Relaxed surfaces of TlAsTeO6 (P312)

Miller indices refer to the conventional cell with roughly a = 5.1 Å, c = 6.4 Å. A slab's termination, or an adsorbate's site, needn't be the most stable one. Unless it was free, the lattice is the bulk crystal's, which may come from another functional.

A (0001) slab with H added as an adsorbate (4 As, 1 H, 24 O, 4 Te and 4 Tl atoms), relaxed in r2SCAN with the first 25 atoms held:
37
Lattice="5.0268 0 0 0 8.7067 0 0 0 27.1436" pbc="T T F"
Tl 5.024 0.009 6.359
O 0.9 1.658 8.097
O 3.526 2.706 8.078
O 0.608 4.281 8.091
O 3.427 6.067 8.058
O 1.002 7.098 8.078
O 3.109 8.662 8.063
As 5.013 2.916 9.139
Te 5.02 5.787 9.117
As 2.527 7.24 9.142
Te 2.52 1.467 9.153
O 4.116 1.694 10.222
O 1.492 2.716 10.206
O 4.418 4.301 10.21
O 1.601 6.043 10.183
O 4.028 7.07 10.198
O 1.937 8.645 10.191
Tl 0.008 0 12.324
Tl 2.506 4.353 12.32
O 3.512 2.716 14.446
O 3.425 6.047 14.422
O 1.022 7.07 14.437
O 3.122 8.654 14.433
O 0.913 1.69 14.461
O 0.576 4.291 14.452
As 2.545 7.233 15.441
As 0.017 2.901 15.499
Te 0.002 5.797 15.488
Te 2.549 1.52 15.565
O 1.65 5.926 16.49
O 4.052 7.123 16.527
O 4.258 1.757 16.634
O 1.512 2.935 16.558
O 4.365 4.354 16.558
H 0.825 8.345 16.743
O 1.803 8.393 16.73
Tl 2.514 4.394 18.317

A (0001) slab with H added as an adsorbate (4 As, 1 H, 24 O, 4 Te and 4 Tl atoms), relaxed in r2SCAN with the first 25 atoms held:
37
Lattice="5.0268 0 0 0 8.7067 0 0 0 27.1436" pbc="T T F"
Tl 5.024 0.009 6.359
O 0.9 1.658 8.097
O 3.526 2.706 8.078
O 0.608 4.281 8.091
O 3.427 6.067 8.058
O 1.002 7.098 8.078
O 3.109 8.662 8.063
As 5.013 2.916 9.139
Te 5.02 5.787 9.117
As 2.527 7.24 9.142
Te 2.52 1.467 9.153
O 4.116 1.694 10.222
O 1.492 2.716 10.206
O 4.418 4.301 10.21
O 1.601 6.043 10.183
O 4.028 7.07 10.198
O 1.937 8.645 10.191
Tl 0.008 0 12.324
Tl 2.506 4.353 12.32
O 3.512 2.716 14.446
O 3.425 6.047 14.422
O 1.022 7.07 14.437
O 3.122 8.654 14.433
O 0.913 1.69 14.461
O 0.576 4.291 14.452
As 2.549 7.224 15.428
As 0.014 2.904 15.5
Te 0.005 5.805 15.501
Te 2.55 1.519 15.56
O 1.655 5.907 16.488
O 4.018 7.086 16.545
O 4.23 1.788 16.647
O 1.507 2.925 16.562
O 4.367 4.353 16.557
O 1.779 8.362 16.714
H 2.276 8.198 17.53
Tl 2.528 4.36 18.286

A (0001) slab (4 As, 24 O, 4 Te and 4 Tl atoms), relaxed in HSE06+D4 with the first 25 atoms held:
36
Lattice="5.0268 0 0 0 8.7067 0 0 0 27.1436" pbc="T T F"
Tl 5.024 0.009 6.359
O 0.9 1.658 8.097
O 3.526 2.706 8.078
O 0.608 4.281 8.091
O 3.427 6.067 8.058
O 1.002 7.098 8.078
O 3.109 8.662 8.063
As 5.013 2.916 9.139
Te 5.02 5.787 9.117
As 2.527 7.24 9.142
Te 2.52 1.467 9.153
O 4.116 1.694 10.222
O 1.492 2.716 10.206
O 4.418 4.301 10.21
O 1.601 6.043 10.183
O 4.028 7.07 10.198
O 1.937 8.645 10.191
Tl 0.008 0 12.324
Tl 2.506 4.353 12.32
O 3.512 2.716 14.446
O 3.425 6.047 14.422
O 1.022 7.07 14.437
O 3.122 8.654 14.433
O 0.913 1.69 14.461
O 0.576 4.291 14.452
Te 2.52 1.434 15.509
As 5.014 2.888 15.488
Te 5.021 5.82 15.472
As 2.527 7.269 15.491
O 1.506 2.732 16.539
O 1.605 6.022 16.519
O 4.011 7.048 16.539
O 1.918 8.637 16.528
O 4.105 1.723 16.56
O 4.445 4.31 16.551
Tl 2.512 4.363 18.3

A (0001) slab with H added as an adsorbate (4 As, 1 H, 24 O, 4 Te and 4 Tl atoms, net moment 1 μB), relaxed in HSE06+D4 with the first 25 atoms held:
37
Lattice="5.0268 0 0 0 8.7067 0 0 0 27.1436" pbc="T T F"
Tl 5.024 0.009 6.359
O 0.9 1.658 8.097
O 3.526 2.706 8.078
O 0.608 4.281 8.091
O 3.427 6.067 8.058
O 1.002 7.098 8.078
O 3.109 8.662 8.063
As 5.013 2.916 9.139
Te 5.02 5.787 9.117
As 2.527 7.24 9.142
Te 2.52 1.467 9.153
O 4.116 1.694 10.222
O 1.492 2.716 10.206
O 4.418 4.301 10.21
O 1.601 6.043 10.183
O 4.028 7.07 10.198
O 1.937 8.645 10.191
Tl 0.008 0 12.324
Tl 2.506 4.353 12.32
O 3.512 2.716 14.446
O 3.425 6.047 14.422
O 1.022 7.07 14.437
O 3.122 8.654 14.433
O 0.913 1.69 14.461
O 0.576 4.291 14.452
As 2.543 7.232 15.435
Te 2.551 1.524 15.548
As 0.02 2.905 15.487
Te 0.004 5.797 15.468
O 1.519 2.938 16.518
O 4.387 4.355 16.531
O 1.646 5.922 16.453
O 4.054 7.109 16.501
O 4.257 1.775 16.61
H 0.831 8.29 16.735
O 1.802 8.363 16.71
Tl 2.5 4.385 18.353
